Relaxed structures from a DFT study of one Fe atom on free-standing pristine monolayer 1T-HfS2

They can include metastable forms and reference structures, such as a clean host or a free molecule. Learned potentials proposed many of the starting structures, and made any amorphous part.

A slab (FeHf16S32), relaxed in r2SCAN+rVV10:
49
Lattice="14.5334 0 0 -7.2667 12.5863 0 0 0 17" pbc="T T F"
S 0.907 2.581 6.762
S 4.539 2.574 6.83
S 8.173 2.578 6.842
S 11.807 2.573 6.83
S -0.904 5.729 6.83
S 2.717 5.729 6.83
S 6.358 5.728 6.824
S 9.987 5.728 6.824
S -2.725 8.875 6.842
S 4.537 8.875 6.842
S 8.173 8.871 6.824
S -4.538 12.024 6.83
S 6.351 12.024 6.83
S 0.906 8.875 6.85
S -0.909 12.019 6.85
S 2.721 12.019 6.85
Hf 4.551 4.685 8.224
Hf 11.796 4.685 8.224
Hf 8.173 10.959 8.224
Hf -0.883 1.547 8.263
Hf 2.694 1.548 8.263
Hf 6.349 1.534 8.278
Hf 9.996 1.534 8.278
Hf 0.906 4.645 8.263
Hf 8.173 4.67 8.279
Hf -0.908 7.818 8.277
Hf 2.721 7.817 8.277
Hf 6.349 7.83 8.279
Hf 9.999 7.83 8.279
Hf -2.732 10.977 8.277
Hf 0.906 10.972 8.293
Hf 4.545 10.976 8.277
S 4.518 0.495 9.713
S 8.173 0.489 9.717
S 11.828 0.495 9.713
S 6.352 3.638 9.704
S 9.994 3.638 9.704
S -2.732 6.768 9.704
S 0.906 6.751 9.713
S 4.545 6.768 9.704
S 8.173 6.776 9.704
S -4.553 9.921 9.704
S -0.916 9.919 9.716
S 2.728 9.919 9.717
S 6.366 9.921 9.704
S 0.906 0.412 9.76
S -0.971 3.664 9.76
S 2.784 3.664 9.76
Fe 0.906 2.58 10.238

A slab (FeHf16S32), relaxed in r2SCAN+rVV10:
49
Lattice="14.5334 0 0 -7.2667 12.5863 0 0 0 17" pbc="T T F"
S 0.919 2.636 6.83
S 4.561 2.636 6.824
S 8.189 2.635 6.824
S 11.831 2.636 6.83
S -0.892 5.782 6.85
S 2.74 5.782 6.842
S 6.375 5.778 6.824
S 10.01 5.782 6.842
S -2.707 8.926 6.85
S 0.924 8.926 6.85
S 4.553 8.931 6.83
S 8.197 8.931 6.83
S -4.526 12.067 6.83
S -0.892 12.071 6.842
S 2.743 12.067 6.83
S 6.375 12.074 6.762
Hf 2.753 1.592 8.223
Hf 9.997 1.592 8.224
Hf 6.375 7.866 8.224
Hf -0.892 1.552 8.263
Hf 6.375 1.576 8.279
Hf -2.706 4.724 8.277
Hf 0.923 4.725 8.277
Hf 4.55 4.737 8.28
Hf 8.2 4.736 8.28
Hf -4.53 7.883 8.277
Hf -0.891 7.878 8.293
Hf 2.747 7.883 8.277
Hf -6.37 11.041 8.263
Hf -2.715 11.027 8.277
Hf 0.932 11.027 8.277
Hf 4.587 11.041 8.263
S 4.554 0.545 9.704
S 8.196 0.545 9.704
S -0.892 3.658 9.712
S 2.747 3.675 9.704
S 6.375 3.683 9.704
S 10.003 3.675 9.704
S -2.714 6.826 9.716
S 0.93 6.826 9.716
S 4.568 6.829 9.704
S 8.182 6.829 9.704
S -4.547 9.988 9.712
S -0.892 9.982 9.716
S 2.763 9.988 9.712
S 0.986 0.571 9.759
S 11.764 0.571 9.759
S 6.375 9.906 9.759
Fe 6.375 12.074 10.238

A slab (FeHf16S32), relaxed in r2SCAN+rVV10:
49
Lattice="14.5334 0 0 -7.2667 12.5863 0 0 0 17" pbc="T T F"
S 8.076 8.513 6.709
S -4.24 12.349 6.707
S -2.734 8.92 6.961
S -0.919 5.729 7.084
S 9.98 5.669 7.053
S 2.711 5.777 7.118
S 0.938 8.944 7.084
S -0.827 12.121 7.054
S 0.853 2.574 7.173
S 4.546 2.644 7.17
S 8.208 2.602 7.173
S 11.828 2.585 7.231
S 6.34 5.751 7.169
S 4.556 8.987 7.173
S 2.769 12.063 7.231
Hf -6.041 10.832 7.273
S 6.338 12.075 7.294
Hf 9.983 7.785 8.353
Hf -0.917 7.871 8.424
Hf -2.656 11.06 8.353
Hf 2.653 1.526 8.6
Hf 6.348 1.599 8.57
Hf 0.914 4.733 8.559
Hf 4.542 4.716 8.567
Hf 8.146 4.715 8.569
Hf 11.813 4.683 8.568
Hf 2.716 7.857 8.559
Hf 6.36 7.946 8.6
Hf 0.946 11.026 8.569
Hf 10.004 1.565 8.665
Hf -0.841 1.599 8.772
Hf 4.559 10.943 8.774
S -4.911 10.178 9.374
Fe 7.447 11.439 9.412
S 4.514 0.423 9.929
S -2.783 6.912 9.877
S 8.248 6.89 9.929
S -1.018 9.966 9.877
S 8.139 0.511 10.041
S 2.718 3.679 9.976
S 6.36 3.669 10.031
S 9.985 3.709 10.04
S 0.851 6.85 9.952
S 4.531 6.817 9.977
S 11.82 0.519 10.123
S -0.916 3.787 10.065
S 2.623 9.912 10.066
S 0.957 0.805 10.293
S 6.148 9.781 10.288

A slab (FeHf16S32), relaxed in r2SCAN+rVV10:
49
Lattice="14.5334 0 0 -7.2667 12.5863 0 0 0 17" pbc="T T F"
Fe 0.907 0.526 6.763
S 0.907 2.694 7.241
S -4.483 12.028 7.241
S 6.296 12.028 7.241
S 4.519 2.611 7.288
S 8.173 2.617 7.285
S 11.828 2.611 7.289
S -0.901 5.77 7.297
S 2.714 5.77 7.297
S 6.351 5.773 7.285
S 9.995 5.772 7.285
S -2.722 8.923 7.297
S 0.906 8.916 7.296
S 4.535 8.923 7.296
S 8.173 8.941 7.288
S -0.914 12.054 7.297
S 2.727 12.055 7.297
Hf -0.883 1.558 8.738
Hf 2.695 1.557 8.738
Hf 6.35 1.573 8.724
Hf 9.996 1.572 8.724
Hf -2.723 4.715 8.724
Hf 4.533 4.715 8.724
Hf 8.173 4.722 8.709
Hf -4.545 7.875 8.723
Hf -0.92 7.863 8.722
Hf 2.731 7.864 8.721
Hf 6.357 7.873 8.724
Hf -6.361 11.045 8.738
Hf 0.906 11.023 8.721
Hf 0.906 4.734 8.777
Hf -2.717 11.01 8.776
Hf 4.53 11.009 8.776
S 0.907 0.525 10.238
S 4.539 0.532 10.171
S 8.173 0.528 10.159
S 11.808 0.532 10.171
S -0.915 3.667 10.171
S 2.728 3.667 10.171
S 6.358 3.672 10.151
S 9.989 3.673 10.152
S -2.729 6.817 10.159
S 0.907 6.821 10.177
S 4.542 6.817 10.159
S 8.173 6.817 10.151
S -4.55 9.963 10.171
S -0.908 9.964 10.176
S 2.721 9.964 10.176
S 6.363 9.963 10.171

A slab (FeHf16S32), relaxed in r2SCAN+rVV10:
49
Lattice="14.5334 0 0 -7.2667 12.5863 0 0 0 17" pbc="T T F"
S 0.893 2.635 6.749
S -0.93 5.78 6.75
S 2.716 5.78 6.749
S 8.16 8.843 6.666
S 4.527 8.931 6.749
S -4.482 12.118 6.666
S 6.269 12.119 6.666
S 4.555 2.646 6.753
S 8.16 2.636 6.782
S 11.766 2.646 6.754
S 6.348 5.752 6.752
S 9.972 5.752 6.754
S -2.74 8.93 6.751
S 0.893 8.937 6.75
S -0.9 12.095 6.754
S 2.688 12.094 6.755
Hf 8.16 11.026 7.884
Hf 2.735 1.6 8.151
Hf 6.35 1.592 8.224
Hf 9.971 1.59 8.222
Hf 13.587 1.6 8.153
Hf 0.892 4.74 8.182
Hf 4.522 4.735 8.206
Hf 8.16 4.728 8.224
Hf 11.796 4.734 8.208
Hf 6.344 7.849 8.15
Hf -0.921 7.879 8.185
Hf 2.707 7.881 8.182
Hf 9.976 7.851 8.151
Hf -2.715 11.045 8.153
Hf 0.894 11.024 8.209
Hf 4.505 11.044 8.154
S 4.503 0.525 9.621
S 11.817 0.525 9.622
S 0.894 0.569 9.611
S -0.918 3.678 9.622
S 2.705 3.678 9.62
S -2.744 6.838 9.621
S 0.894 6.831 9.623
S 4.529 6.838 9.62
S 8.16 6.859 9.621
S -4.53 9.962 9.611
S -0.931 9.978 9.622
S 2.718 9.977 9.622
S 6.317 9.961 9.61
S 8.16 0.536 9.659
S 6.34 3.687 9.658
S 9.979 3.686 9.659
Fe 8.159 11.026 10.334

A slab (FeHf16S32), relaxed in r2SCAN+rVV10:
49
Lattice="14.5334 0 0 -7.2667 12.5863 0 0 0 17" pbc="T T F"
S 0.866 2.626 6.83
S 4.487 2.626 6.829
S 8.129 2.625 6.824
S 11.758 2.625 6.824
S -0.955 5.771 6.841
S 2.677 5.772 6.849
S 6.308 5.771 6.841
S 9.943 5.768 6.824
S -2.768 8.92 6.83
S 0.862 8.916 6.85
S 4.492 8.916 6.85
S 8.121 8.92 6.83
S -4.59 12.063 6.762
S -0.958 12.056 6.829
S 2.677 12.061 6.842
S 6.311 12.056 6.83
Hf 6.321 1.581 8.223
Hf 13.567 1.581 8.224
Hf 9.943 7.855 8.224
Hf 2.676 1.542 8.263
Hf 9.944 1.565 8.279
Hf 0.862 4.714 8.277
Hf 4.491 4.713 8.276
Hf 8.118 4.726 8.279
Hf 11.768 4.726 8.279
Hf -0.962 7.873 8.276
Hf 2.677 7.868 8.293
Hf 6.315 7.873 8.277
Hf -2.802 11.03 8.262
Hf 0.853 11.016 8.277
Hf 4.501 11.016 8.277
Hf 8.155 11.03 8.263
S 8.123 0.534 9.703
S 11.764 0.534 9.704
S 2.677 3.648 9.712
S -0.962 3.665 9.704
S 6.315 3.664 9.703
S 9.943 3.672 9.704
S -2.782 6.818 9.704
S 0.854 6.816 9.716
S 4.499 6.815 9.716
S 8.136 6.818 9.704
S -0.978 9.978 9.712
S 2.677 9.972 9.716
S 6.332 9.977 9.712
S 0.8 0.56 9.759
S 4.554 0.561 9.758
S -4.59 9.895 9.759
Fe -4.589 12.063 10.238
